Relaxed structures from a DFT study of these cases:
- PH3 adsorbed on methylated amorphous SiO2 (a model of SiOCH), with 2.8 Si-CH3 and 1.4 OH per nm²
- the reaction PH3 → PH2* + H* (with the H going to the surface's O, opening one of the surface's Si-O bonds) on methylated amorphous SiO2 (a model of SiOCH), with 2.8 Si-CH3 and 1.4 OH per nm²
- the reaction O-H* + PH3 → O-PH2* + H2 on methylated amorphous SiO2 (a model of SiOCH), with 2.8 Si-CH3 and 1.4 OH per nm²

They can include metastable forms and reference structures, such as a clean host or a free molecule. Learned potentials proposed many of the starting structures, and made any amorphous part.

A slab (C4H23O56PSi29), relaxed in r2SCAN+rVV10 with the first 34 atoms held:
113
Lattice="12.0481 0 0 -0.1842 12.0409 0 0 0 27.5" pbc="T T F"
H 6.495 8.504 6
H 1.397 2.37 6.221
H 5.891 4.253 6.189
H 11.44 11.547 6.236
O 0.269 11.59 6.618
O 0.771 2.226 6.933
O 8.161 3.645 7.092
H 10.634 4.226 7.212
Si 6.606 3.958 7.436
Si 6.571 8.685 7.449
Si 0.771 0.764 7.654
O 7.192 10.182 7.744
H 2.94 4.14 7.884
Si 9.444 3.98 8.027
O 5.941 2.668 8.148
O 7.549 7.546 8.092
O 5.076 8.57 8.086
O 2.237 0.405 8.21
O 6.488 5.182 8.481
O 9.145 0.083 8.704
O 11.695 0.874 8.784
O 9.067 5.368 8.81
O 3.884 10.753 8.875
O 9.703 2.679 8.951
Si 7.654 6.183 8.968
Si 7.948 10.878 9
Si 3.326 0.06 9.346
Si 10.2 1.178 9.301
Si 4.285 9.267 9.312
O 8.806 9.659 9.647
O 2.968 8.441 9.835
O 6.863 11.426 10.101
O 5.329 9.28 10.562
O 2.308 11.819 10.685
Si 3.017 4.301 9.33
O 3.02 5.896 9.465
O 4.473 1.163 9.663
Si 5.367 2.514 9.67
O 4.382 3.743 9.991
O 1.8 3.608 10.15
O 7.307 6.464 10.516
Si 2.851 7.023 10.579
O 6.535 2.627 10.811
O 10.325 1.088 10.903
Si 9.2 9.483 11.214
O 1.408 6.785 11.285
O 11.725 3.261 11.538
O 10.675 10.038 11.484
O 4.134 7.033 11.585
Si 1.295 3.32 11.663
O 9.02 7.969 11.719
Si 7.091 11.468 11.715
Si 10.466 2.333 11.928
O 9.039 3.155 11.871
Si 4.969 8.402 11.918
Si 7.577 2.412 12.038
Si 7.676 7.091 11.952
Si 2.003 0.296 12.129
O 7.934 0.847 12.06
O 8.169 10.348 12.097
O 1.968 1.932 12.207
O 0.315 11.836 12.336
O 6.409 7.964 12.517
O 1.684 4.573 12.649
O 5.86 11.273 12.744
Si 1.155 6.123 12.752
Si 11.425 10.615 12.793
O 3.976 9.253 12.865
O 8.004 5.963 13.034
O 0.264 9.361 13.293
O 2.738 11.627 13.263
O 10.763 1.823 13.418
O 11.694 6.128 13.352
O 7.067 2.756 13.539
H 9.217 3.883 13.744
O 1.926 7.178 13.735
O 10.404 11.257 13.89
Si 3.351 10.281 13.954
Si 1.126 8.482 14.348
Si 5.961 11.251 14.41
Si 10.317 0.716 14.517
O 9.164 4.273 14.627
Si 8.5 5.766 14.576
H 7.059 9.119 14.696
H 8.272 10.392 14.731
O 8.762 1.004 14.83
H 3.047 2.44 14.788
O 6.212 0.732 14.932
Si 7.374 1.864 14.912
Si 11.301 6.474 14.935
O 2.258 9.504 14.877
O 4.524 10.72 14.949
O 9.711 6.798 14.961
C 7.266 10.13 15.048
H 6.231 5.449 15.43
O 0.059 7.847 15.383
H 11.446 4.15 15.74
C 7.094 6.048 15.723
H 6.802 7.099 15.682
P 2.392 1.739 15.828
O 11.132 0.914 15.89
H 0.046 1.031 15.851
H 0.896 5.062 16.037
C 11.851 5.114 16.046
H 3.495 0.906 16.129
H 7.229 10.129 16.14
C 7.228 2.77 16.499
H 6.307 3.351 16.545
H 8.075 3.419 16.699
H 2.682 2.699 16.828
H 7.348 5.815 16.757
H 11.544 5.308 17.076
H 7.177 2.012 17.285

A slab (C4H23O56PSi29), relaxed in r2SCAN+rVV10 with the first 34 atoms held:
113
Lattice="12.0481 0 0 -0.1842 12.0409 0 0 0 27.5" pbc="T T F"
H 6.495 8.504 6
H 1.397 2.37 6.221
H 5.891 4.253 6.189
H 11.44 11.547 6.236
O 0.269 11.59 6.618
O 0.771 2.226 6.933
O 8.161 3.645 7.092
H 10.634 4.226 7.212
Si 6.606 3.958 7.436
Si 6.571 8.685 7.449
Si 0.771 0.764 7.654
O 7.192 10.182 7.744
H 2.94 4.14 7.884
Si 9.444 3.98 8.027
O 5.941 2.668 8.148
O 7.549 7.546 8.092
O 5.076 8.57 8.086
O 2.237 0.405 8.21
O 6.488 5.182 8.481
O 9.145 0.083 8.704
O 11.695 0.874 8.784
O 9.067 5.368 8.81
O 3.884 10.753 8.875
O 9.703 2.679 8.951
Si 7.654 6.183 8.968
Si 7.948 10.878 9
Si 3.326 0.06 9.346
Si 10.2 1.178 9.301
Si 4.285 9.267 9.312
O 8.806 9.659 9.647
O 2.968 8.441 9.835
O 6.863 11.426 10.101
O 5.329 9.28 10.562
O 2.308 11.819 10.685
Si 3.017 4.3 9.33
O 3.02 5.895 9.466
O 4.473 1.163 9.663
Si 5.367 2.514 9.67
O 4.382 3.743 9.991
O 1.8 3.606 10.15
O 7.307 6.464 10.517
Si 2.851 7.023 10.579
O 6.535 2.628 10.81
O 10.326 1.088 10.903
Si 9.201 9.483 11.214
O 1.408 6.785 11.284
O 11.726 3.26 11.541
O 10.676 10.037 11.484
O 4.134 7.034 11.585
Si 1.296 3.319 11.664
O 9.02 7.969 11.719
Si 7.091 11.468 11.715
Si 10.466 2.331 11.931
O 9.039 3.155 11.873
Si 4.969 8.402 11.919
Si 7.577 2.412 12.038
Si 7.675 7.092 11.953
Si 2.003 0.295 12.129
O 7.934 0.847 12.058
O 8.171 10.349 12.097
O 1.968 1.931 12.208
O 0.315 11.834 12.337
O 6.409 7.965 12.517
O 1.687 4.572 12.648
O 5.861 11.272 12.744
Si 1.156 6.122 12.751
Si 11.426 10.613 12.793
O 3.976 9.254 12.866
O 8.002 5.965 13.037
O 0.264 9.358 13.293
O 2.739 11.626 13.262
O 10.763 1.819 13.419
O 11.696 6.125 13.351
O 7.065 2.756 13.538
H 9.212 3.885 13.74
O 1.928 7.177 13.734
O 10.404 11.253 13.89
Si 3.351 10.281 13.955
Si 1.128 8.48 14.348
Si 5.961 11.251 14.41
Si 10.313 0.711 14.517
O 9.161 4.271 14.625
Si 8.5 5.767 14.577
H 7.043 9.117 14.719
H 8.269 10.378 14.714
O 8.758 1 14.827
H 2.865 2.646 14.817
O 6.208 0.734 14.932
Si 7.372 1.864 14.911
Si 11.304 6.472 14.935
O 2.259 9.504 14.877
O 4.524 10.721 14.949
O 9.714 6.796 14.961
C 7.266 10.132 15.051
H 6.223 5.482 15.433
O 0.062 7.844 15.384
H 11.436 4.15 15.745
C 7.103 6.053 15.733
H 6.837 7.112 15.719
P 2.361 1.79 15.825
O 11.122 0.908 15.894
H 0.039 1.005 15.862
H 3.562 1.059 15.981
H 0.897 5.048 16.023
C 11.854 5.111 16.044
H 7.245 10.15 16.143
C 7.231 2.771 16.497
H 6.324 3.376 16.534
H 8.092 3.4 16.703
H 7.357 5.79 16.76
H 2.619 2.69 16.889
H 11.56 5.31 17.077
H 7.154 2.015 17.282

A slab (C4H23O56PSi29), relaxed in r2SCAN+rVV10 with the first 34 atoms held:
113
Lattice="12.0481 0 0 -0.1842 12.0409 0 0 0 27.5" pbc="T T F"
H 6.495 8.504 6
H 1.397 2.37 6.221
H 5.891 4.253 6.189
H 11.44 11.547 6.236
O 0.269 11.59 6.618
O 0.771 2.226 6.933
O 8.161 3.645 7.092
H 10.634 4.226 7.212
Si 6.606 3.958 7.436
Si 6.571 8.685 7.449
Si 0.771 0.764 7.654
O 7.192 10.182 7.744
H 2.94 4.14 7.884
Si 9.444 3.98 8.027
O 5.941 2.668 8.148
O 7.549 7.546 8.092
O 5.076 8.57 8.086
O 2.237 0.405 8.21
O 6.488 5.182 8.481
O 9.145 0.083 8.704
O 11.695 0.874 8.784
O 9.067 5.368 8.81
O 3.884 10.753 8.875
O 9.703 2.679 8.951
Si 7.654 6.183 8.968
Si 7.948 10.878 9
Si 3.326 0.06 9.346
Si 10.2 1.178 9.301
Si 4.285 9.267 9.312
O 8.806 9.659 9.647
O 2.968 8.441 9.835
O 6.863 11.426 10.101
O 5.329 9.28 10.562
O 2.308 11.819 10.685
Si 3.018 4.299 9.33
O 3.015 5.894 9.468
O 4.472 1.164 9.663
Si 5.368 2.514 9.67
O 4.385 3.745 9.991
O 1.805 3.599 10.152
O 7.306 6.463 10.516
Si 2.849 7.023 10.58
O 6.536 2.626 10.811
O 10.326 1.087 10.903
Si 9.2 9.483 11.214
O 1.407 6.788 11.287
O 11.728 3.259 11.538
O 10.675 10.036 11.485
O 4.133 7.033 11.585
Si 1.298 3.317 11.665
O 9.02 7.968 11.718
Si 7.091 11.468 11.715
Si 10.467 2.332 11.928
O 9.041 3.155 11.869
Si 4.97 8.401 11.919
Si 7.58 2.411 12.038
Si 7.676 7.09 11.952
Si 2.002 0.293 12.129
O 7.936 0.846 12.06
O 8.168 10.347 12.097
O 1.97 1.93 12.217
O 0.312 11.837 12.334
O 6.409 7.962 12.517
O 1.685 4.574 12.647
O 5.86 11.275 12.744
Si 1.154 6.124 12.752
Si 11.426 10.614 12.793
O 3.98 9.25 12.871
O 8.005 5.96 13.032
O 0.267 9.362 13.293
O 2.736 11.617 13.257
O 10.764 1.823 13.418
O 11.694 6.125 13.354
O 7.073 2.756 13.54
H 9.22 3.884 13.746
O 1.925 7.176 13.738
O 10.403 11.256 13.889
Si 3.351 10.279 13.957
Si 1.127 8.482 14.349
Si 5.96 11.252 14.41
Si 10.32 0.715 14.517
O 9.169 4.274 14.628
Si 8.499 5.766 14.575
H 7.058 9.12 14.687
H 8.27 10.393 14.737
O 8.766 1.002 14.833
O 6.214 0.734 14.932
Si 7.378 1.865 14.913
H 2.603 3.128 14.912
Si 11.299 6.476 14.936
O 2.26 9.501 14.88
O 4.522 10.727 14.95
O 9.708 6.801 14.958
C 7.263 10.129 15.048
H 6.23 5.445 15.429
O 0.057 7.848 15.383
H 3.57 1.376 15.515
P 2.326 2.012 15.736
H 11.463 4.151 15.733
C 7.092 6.046 15.72
H 6.798 7.096 15.677
H 0.048 1.08 15.837
O 11.142 0.912 15.886
H 0.889 5.088 16.074
C 11.844 5.12 16.054
H 7.22 10.12 16.14
C 7.233 2.77 16.5
H 6.311 3.35 16.547
H 8.079 3.42 16.699
H 7.346 5.816 16.755
H 2.72 2.648 16.939
H 11.506 5.302 17.076
H 7.184 2.012 17.285

A slab (C4H23O56PSi29), relaxed in r2SCAN+rVV10 with the first 34 atoms held:
113
Lattice="12.0481 0 0 -0.1842 12.0409 0 0 0 27.5" pbc="T T F"
H 6.495 8.504 6
H 1.397 2.37 6.221
H 5.891 4.253 6.189
H 11.44 11.547 6.236
O 0.269 11.59 6.618
O 0.771 2.226 6.933
O 8.161 3.645 7.092
H 10.634 4.226 7.212
Si 6.606 3.958 7.436
Si 6.571 8.685 7.449
Si 0.771 0.764 7.654
O 7.192 10.182 7.744
H 2.94 4.14 7.884
Si 9.444 3.98 8.027
O 5.941 2.668 8.148
O 7.549 7.546 8.092
O 5.076 8.57 8.086
O 2.237 0.405 8.21
O 6.488 5.182 8.481
O 9.145 0.083 8.704
O 11.695 0.874 8.784
O 9.067 5.368 8.81
O 3.884 10.753 8.875
O 9.703 2.679 8.951
Si 7.654 6.183 8.968
Si 7.948 10.878 9
Si 3.326 0.06 9.346
Si 10.2 1.178 9.301
Si 4.285 9.267 9.312
O 8.806 9.659 9.647
O 2.968 8.441 9.835
O 6.863 11.426 10.101
O 5.329 9.28 10.562
O 2.308 11.819 10.685
Si 3.015 4.297 9.331
O 3.012 5.892 9.47
O 4.474 1.164 9.662
Si 5.367 2.515 9.671
O 4.384 3.745 9.99
O 1.802 3.597 10.15
O 7.307 6.463 10.517
Si 2.85 7.024 10.581
O 6.537 2.629 10.811
O 10.328 1.088 10.904
Si 9.205 9.479 11.21
O 1.408 6.794 11.291
O 11.729 3.262 11.543
O 10.688 10.018 11.465
O 4.136 7.033 11.583
Si 1.3 3.314 11.666
O 9.02 7.967 11.72
Si 7.096 11.466 11.714
Si 10.47 2.333 11.93
O 9.044 3.156 11.87
Si 4.968 8.403 11.919
Si 7.582 2.412 12.036
Si 7.673 7.094 11.952
Si 2.005 0.293 12.133
O 7.936 0.847 12.057
O 8.182 10.352 12.094
O 1.966 1.927 12.212
O 0.315 11.827 12.331
O 6.409 7.968 12.518
O 1.691 4.574 12.641
O 5.868 11.265 12.745
Si 1.162 6.119 12.752
Si 11.435 10.598 12.774
O 3.975 9.25 12.869
O 8 5.97 13.04
O 0.273 9.348 13.284
O 2.737 11.616 13.259
O 10.766 1.819 13.42
O 11.701 6.123 13.358
O 7.082 2.755 13.541
H 9.215 3.891 13.74
O 1.933 7.167 13.743
O 10.387 11.223 13.859
Si 3.353 10.282 13.958
Si 1.139 8.477 14.343
Si 5.963 11.248 14.41
Si 10.332 0.686 14.488
O 9.181 4.286 14.621
Si 8.507 5.774 14.577
H 7.047 9.11 14.727
H 8.271 10.375 14.712
O 8.779 0.988 14.819
O 6.227 0.727 14.933
Si 7.391 1.854 14.906
Si 11.308 6.472 14.936
O 2.262 9.5 14.881
O 4.53 10.714 14.95
O 9.718 6.812 14.96
C 7.269 10.127 15.053
H 6.236 5.482 15.448
O 0.064 7.852 15.383
C 7.116 6.054 15.743
H 6.846 7.112 15.734
O 11.266 0.867 15.791
H 11.439 4.162 15.78
H 0.886 5.068 16.078
C 11.843 5.13 16.071
H 7.243 10.152 16.146
H 11.33 0.09 16.366
C 7.271 2.761 16.495
H 6.372 3.375 16.539
H 8.14 3.38 16.694
H 9.77 8.957 16.657
H 7.379 5.788 16.767
H 11.523 5.345 17.094
H 7.19 2.006 17.281
P 10.519 9.912 17.381
H 11.357 8.967 18.015
H 9.603 9.999 18.46

A slab (C4H23O56PSi29), relaxed in r2SCAN+rVV10 with the first 34 atoms held:
113
Lattice="12.0481 0 0 -0.1842 12.0409 0 0 0 27.5" pbc="T T F"
H 6.495 8.504 6
H 1.397 2.37 6.221
H 5.891 4.253 6.189
H 11.44 11.547 6.236
O 0.269 11.59 6.618
O 0.771 2.226 6.933
O 8.161 3.645 7.092
H 10.634 4.226 7.212
Si 6.606 3.958 7.436
Si 6.571 8.685 7.449
Si 0.771 0.764 7.654
O 7.192 10.182 7.744
H 2.94 4.14 7.884
Si 9.444 3.98 8.027
O 5.941 2.668 8.148
O 7.549 7.546 8.092
O 5.076 8.57 8.086
O 2.237 0.405 8.21
O 6.488 5.182 8.481
O 9.145 0.083 8.704
O 11.695 0.874 8.784
O 9.067 5.368 8.81
O 3.884 10.753 8.875
O 9.703 2.679 8.951
Si 7.654 6.183 8.968
Si 7.948 10.878 9
Si 3.326 0.06 9.346
Si 10.2 1.178 9.301
Si 4.285 9.267 9.312
O 8.806 9.659 9.647
O 2.968 8.441 9.835
O 6.863 11.426 10.101
O 5.329 9.28 10.562
O 2.308 11.819 10.685
Si 3.018 4.298 9.33
O 3.016 5.893 9.467
O 4.472 1.164 9.663
Si 5.368 2.514 9.67
O 4.385 3.745 9.991
O 1.804 3.599 10.15
O 7.306 6.463 10.516
Si 2.85 7.023 10.579
O 6.537 2.626 10.81
O 10.327 1.087 10.903
Si 9.2 9.482 11.214
O 1.407 6.785 11.284
O 11.728 3.259 11.539
O 10.675 10.036 11.485
O 4.134 7.033 11.584
Si 1.298 3.316 11.664
O 9.02 7.968 11.718
Si 7.091 11.468 11.715
Si 10.467 2.331 11.93
O 9.041 3.155 11.872
Si 4.97 8.401 11.919
Si 7.579 2.411 12.038
Si 7.676 7.09 11.952
Si 2.002 0.292 12.13
O 7.937 0.846 12.058
O 8.168 10.347 12.097
O 1.969 1.93 12.215
O 0.313 11.834 12.335
O 6.41 7.963 12.517
O 1.687 4.573 12.646
O 5.86 11.276 12.745
Si 1.156 6.123 12.75
Si 11.425 10.613 12.794
O 3.981 9.251 12.871
O 8.005 5.961 13.033
O 0.263 9.359 13.296
O 2.736 11.619 13.259
O 10.764 1.821 13.419
O 11.696 6.122 13.353
O 7.069 2.755 13.539
H 9.213 3.883 13.746
O 1.927 7.176 13.736
O 10.402 11.255 13.889
Si 3.351 10.279 13.957
Si 1.127 8.479 14.35
Si 5.961 11.252 14.411
Si 10.316 0.712 14.517
O 9.16 4.271 14.629
Si 8.499 5.767 14.576
H 7.054 9.119 14.702
H 8.27 10.389 14.728
O 8.763 1.002 14.832
O 6.212 0.734 14.935
Si 7.375 1.865 14.913
H 2.625 3.011 14.884
Si 11.302 6.471 14.935
O 2.259 9.501 14.878
O 9.712 6.797 14.961
O 4.522 10.726 14.95
C 7.265 10.131 15.05
H 6.228 5.457 15.431
O 0.062 7.841 15.385
H 3.596 1.328 15.655
H 11.459 4.143 15.721
C 7.094 6.054 15.721
H 6.805 7.106 15.676
H 0.046 1.031 15.847
P 2.326 1.942 15.762
O 11.133 0.907 15.89
C 11.848 5.108 16.046
H 0.893 5.069 16.059
H 7.233 10.133 16.142
C 7.231 2.773 16.498
H 6.335 3.393 16.525
H 8.1 3.388 16.715
H 7.347 5.825 16.757
H 2.635 2.669 16.938
H 11.517 5.286 17.071
H 7.132 2.018 17.282

A slab (C4H23O56PSi29), relaxed in r2SCAN+rVV10 with the first 34 atoms held:
113
Lattice="12.0481 0 0 -0.1842 12.0409 0 0 0 27.5" pbc="T T F"
H 6.495 8.504 6
H 1.397 2.37 6.221
H 5.891 4.253 6.189
H 11.44 11.547 6.236
O 0.269 11.59 6.618
O 0.771 2.226 6.933
O 8.161 3.645 7.092
H 10.634 4.226 7.212
Si 6.606 3.958 7.436
Si 6.571 8.685 7.449
Si 0.771 0.764 7.654
O 7.192 10.182 7.744
H 2.94 4.14 7.884
Si 9.444 3.98 8.027
O 5.941 2.668 8.148
O 7.549 7.546 8.092
O 5.076 8.57 8.086
O 2.237 0.405 8.21
O 6.488 5.182 8.481
O 9.145 0.083 8.704
O 11.695 0.874 8.784
O 9.067 5.368 8.81
O 3.884 10.753 8.875
O 9.703 2.679 8.951
Si 7.654 6.183 8.968
Si 7.948 10.878 9
Si 3.326 0.06 9.346
Si 10.2 1.178 9.301
Si 4.285 9.267 9.312
O 8.806 9.659 9.647
O 2.968 8.441 9.835
O 6.863 11.426 10.101
O 5.329 9.28 10.562
O 2.308 11.819 10.685
Si 2.924 4.398 9.264
O 3.184 5.972 9.341
O 4.496 1.118 9.622
Si 5.271 2.526 9.645
O 1.475 4.089 9.903
O 4.141 3.628 9.996
O 7.41 6.42 10.522
Si 2.933 7.004 10.525
O 6.359 2.663 10.837
O 10.292 1.157 10.912
O 1.468 6.783 11.186
Si 9.285 9.53 11.207
Si 0.917 3.572 11.322
O 11.346 3.609 11.32
O 1.397 2.056 11.416
O 4.256 6.964 11.476
O 10.75 10.123 11.531
O 8.801 3.208 11.746
O 9.199 7.986 11.666
Si 7.084 11.451 11.716
Si 10.264 2.512 11.811
Si 7.913 7.034 11.913
Si 5.169 8.253 11.896
Si 1.932 0.627 11.994
Si 7.403 2.432 12.048
H 3.019 10.463 11.959
O 7.813 0.871 12.087
O 8.228 10.381 12.081
O 6.642 7.897 12.424
O 1.444 4.583 12.511
O 0.425 11.905 12.498
Si 1.055 6.172 12.637
O 5.851 11.16 12.726
O 2.724 10.607 12.864
Si 11.46 10.723 12.867
O 8.255 5.895 12.975
O 11.592 6.245 13.241
O 4.42 8.754 13.232
O 10.642 2.084 13.327
P 3.446 1.469 13.405
O 6.928 2.778 13.556
O 1.836 7.196 13.635
O 0.17 9.471 13.561
H 2.607 2.547 13.785
O 10.374 11.458 13.848
Si 3.509 9.798 14.042
H 9.65 3.746 14.188
Si 10.29 0.923 14.43
Si 1.079 8.437 14.42
Si 5.946 11.184 14.393
H 3.161 0.686 14.545
Si 8.505 5.667 14.569
H 7.144 9.078 14.607
O 9.032 4.142 14.812
H 8.259 10.429 14.778
O 6.256 0.653 14.915
O 8.766 1.183 14.858
Si 7.293 1.902 14.917
Si 11.298 6.394 14.882
O 4.48 10.704 14.933
O 9.712 6.668 15.042
O 2.355 9.23 15.032
C 7.261 10.075 15.032
H 6.162 5.372 15.164
H 11.62 3.973 15.377
H 6.678 7.044 15.379
O 0.058 7.716 15.442
C 6.976 6.004 15.521
O 11.203 1.18 15.745
H 0.046 0.827 15.758
H 0.997 4.948 15.752
C 11.952 4.927 15.782
H 7.182 10.006 16.119
C 6.984 2.76 16.51
H 6.031 3.292 16.485
H 7.107 5.835 16.59
H 7.772 3.45 16.793
H 11.653 4.964 16.832
H 6.903 1.987 17.278

A slab (C4H20O56Si29), relaxed in r2SCAN+rVV10 with the first 34 atoms held:
109
Lattice="12.0481 0 0 -0.1842 12.0409 0 0 0 27.5" pbc="T T F"
H 6.495 8.504 6
H 1.397 2.37 6.221
H 5.891 4.253 6.189
H 11.44 11.547 6.236
O 0.269 11.59 6.618
O 0.771 2.226 6.933
O 8.161 3.645 7.092
H 10.634 4.226 7.212
Si 6.606 3.958 7.436
Si 6.571 8.685 7.449
Si 0.771 0.764 7.654
O 7.192 10.182 7.744
H 2.94 4.14 7.884
Si 9.444 3.98 8.027
O 5.941 2.668 8.148
O 7.549 7.546 8.092
O 5.076 8.57 8.086
O 2.237 0.405 8.21
O 6.488 5.182 8.481
O 9.145 0.083 8.704
O 11.695 0.874 8.784
O 9.067 5.368 8.81
O 3.884 10.753 8.875
O 9.703 2.679 8.951
Si 7.654 6.183 8.968
Si 7.948 10.878 9
Si 3.326 0.06 9.346
Si 10.2 1.178 9.301
Si 4.285 9.267 9.312
O 8.806 9.659 9.647
O 2.968 8.441 9.835
O 6.863 11.426 10.101
O 5.329 9.28 10.562
O 2.308 11.819 10.685
Si 3.015 4.298 9.331
O 3.013 5.893 9.468
O 4.473 1.163 9.661
Si 5.366 2.514 9.669
O 4.383 3.744 9.99
O 1.802 3.599 10.151
O 7.307 6.463 10.516
Si 2.85 7.023 10.58
O 6.536 2.624 10.809
O 10.323 1.087 10.904
Si 9.204 9.48 11.212
O 1.408 6.794 11.289
O 11.727 3.259 11.543
O 10.683 10.025 11.476
O 4.136 7.032 11.583
Si 1.299 3.315 11.667
O 9.019 7.967 11.719
Si 7.093 11.466 11.714
Si 10.465 2.334 11.927
O 9.038 3.156 11.867
Si 4.968 8.402 11.919
Si 7.577 2.412 12.036
Si 7.674 7.091 11.952
Si 2.006 0.293 12.134
O 7.932 0.846 12.068
O 8.179 10.352 12.095
O 1.966 1.928 12.213
O 0.315 11.831 12.333
O 6.409 7.965 12.517
O 1.684 4.574 12.644
O 5.863 11.261 12.741
Si 1.157 6.123 12.751
Si 11.435 10.603 12.783
O 3.976 9.248 12.868
O 8.003 5.962 13.035
O 0.271 9.352 13.291
O 2.738 11.615 13.259
O 10.754 1.818 13.418
O 11.695 6.129 13.351
O 7.071 2.762 13.537
H 9.205 3.884 13.75
O 1.928 7.17 13.742
O 10.393 11.236 13.872
Si 3.353 10.28 13.959
Si 1.135 8.479 14.351
Si 5.965 11.243 14.406
Si 10.317 0.687 14.492
O 9.161 4.275 14.633
Si 8.498 5.772 14.576
H 7.063 9.114 14.704
H 8.279 10.382 14.718
O 6.228 0.725 14.922
O 8.782 1.034 14.855
Si 7.372 1.869 14.907
Si 11.301 6.482 14.93
O 2.265 9.497 14.882
O 4.533 10.713 14.948
O 9.71 6.803 14.958
C 7.275 10.128 15.046
H 6.223 5.478 15.432
O 0.06 7.849 15.384
H 11.434 4.163 15.702
C 7.097 6.059 15.728
H 6.822 7.115 15.7
O 11.257 0.751 15.808
C 11.835 5.116 16.043
H 0.878 5.056 16.058
H 7.246 10.136 16.138
H 11.183 1.52 16.376
C 7.207 2.777 16.492
H 6.291 3.368 16.519
H 8.052 3.425 16.705
H 7.349 5.812 16.759
H 11.5 5.295 17.067
H 7.131 2.023 17.279

A slab (C4H21O56PSi29), relaxed in r2SCAN+rVV10 with the first 34 atoms held:
111
Lattice="12.0481 0 0 -0.1842 12.0409 0 0 0 27.5" pbc="T T F"
H 6.495 8.504 6
H 1.397 2.37 6.221
H 5.891 4.253 6.189
H 11.44 11.547 6.236
O 0.269 11.59 6.618
O 0.771 2.226 6.933
O 8.161 3.645 7.092
H 10.634 4.226 7.212
Si 6.606 3.958 7.436
Si 6.571 8.685 7.449
Si 0.771 0.764 7.654
O 7.192 10.182 7.744
H 2.94 4.14 7.884
Si 9.444 3.98 8.027
O 5.941 2.668 8.148
O 7.549 7.546 8.092
O 5.076 8.57 8.086
O 2.237 0.405 8.21
O 6.488 5.182 8.481
O 9.145 0.083 8.704
O 11.695 0.874 8.784
O 9.067 5.368 8.81
O 3.884 10.753 8.875
O 9.703 2.679 8.951
Si 7.654 6.183 8.968
Si 7.948 10.878 9
Si 3.326 0.06 9.346
Si 10.2 1.178 9.301
Si 4.285 9.267 9.312
O 8.806 9.659 9.647
O 2.968 8.441 9.835
O 6.863 11.426 10.101
O 5.329 9.28 10.562
O 2.308 11.819 10.685
Si 3.014 4.298 9.33
O 3.011 5.893 9.466
O 4.472 1.164 9.661
Si 5.365 2.515 9.668
O 4.382 3.745 9.99
O 1.8 3.597 10.149
O 7.308 6.464 10.516
Si 2.849 7.023 10.579
O 6.536 2.629 10.805
O 10.324 1.088 10.904
Si 9.199 9.484 11.215
O 1.407 6.788 11.286
O 11.729 3.259 11.544
O 10.674 10.036 11.493
O 4.137 7.029 11.579
Si 1.301 3.314 11.665
O 9.019 7.97 11.72
Si 7.089 11.469 11.715
Si 10.465 2.337 11.924
O 9.038 3.158 11.868
Si 4.97 8.398 11.917
Si 7.575 2.415 12.034
Si 7.676 7.091 11.952
Si 2.005 0.291 12.133
O 7.931 0.85 12.061
O 8.173 10.354 12.098
O 1.969 1.927 12.213
O 0.312 11.835 12.332
O 6.41 7.964 12.516
O 1.688 4.572 12.642
O 5.858 11.272 12.742
Si 1.156 6.119 12.75
Si 11.434 10.611 12.796
O 3.978 9.244 12.867
O 8.005 5.963 13.034
O 0.267 9.359 13.303
O 2.735 11.609 13.258
O 10.753 1.821 13.417
O 11.696 6.121 13.353
O 7.062 2.766 13.532
H 9.205 3.89 13.738
O 1.929 7.169 13.737
O 10.411 11.253 13.903
Si 3.353 10.272 13.956
Si 1.132 8.471 14.353
Si 5.954 11.256 14.41
Si 10.285 0.71 14.493
O 9.159 4.272 14.624
Si 8.499 5.769 14.577
H 7.046 9.128 14.718
H 8.269 10.39 14.722
O 8.744 1.007 14.826
O 6.196 0.741 14.921
Si 7.352 1.875 14.906
Si 11.302 6.467 14.937
O 2.268 9.488 14.882
O 4.525 10.714 14.949
H 1.166 1.601 15.014
O 9.713 6.798 14.959
C 7.264 10.143 15.054
H 6.225 5.468 15.43
O 0.064 7.838 15.387
H 0.84 11.678 15.558
H 11.426 4.146 15.727
C 7.096 6.055 15.725
H 6.816 7.11 15.692
O 11.117 0.924 15.87
C 11.837 5.103 16.047
H 0.88 5.037 16.053
H 7.237 10.156 16.146
P 0.692 0.889 16.161
C 7.219 2.776 16.494
H 6.303 3.365 16.544
H 8.072 3.417 16.693
H 7.349 5.814 16.757
H 11.516 5.289 17.074
H 7.162 2.017 17.278
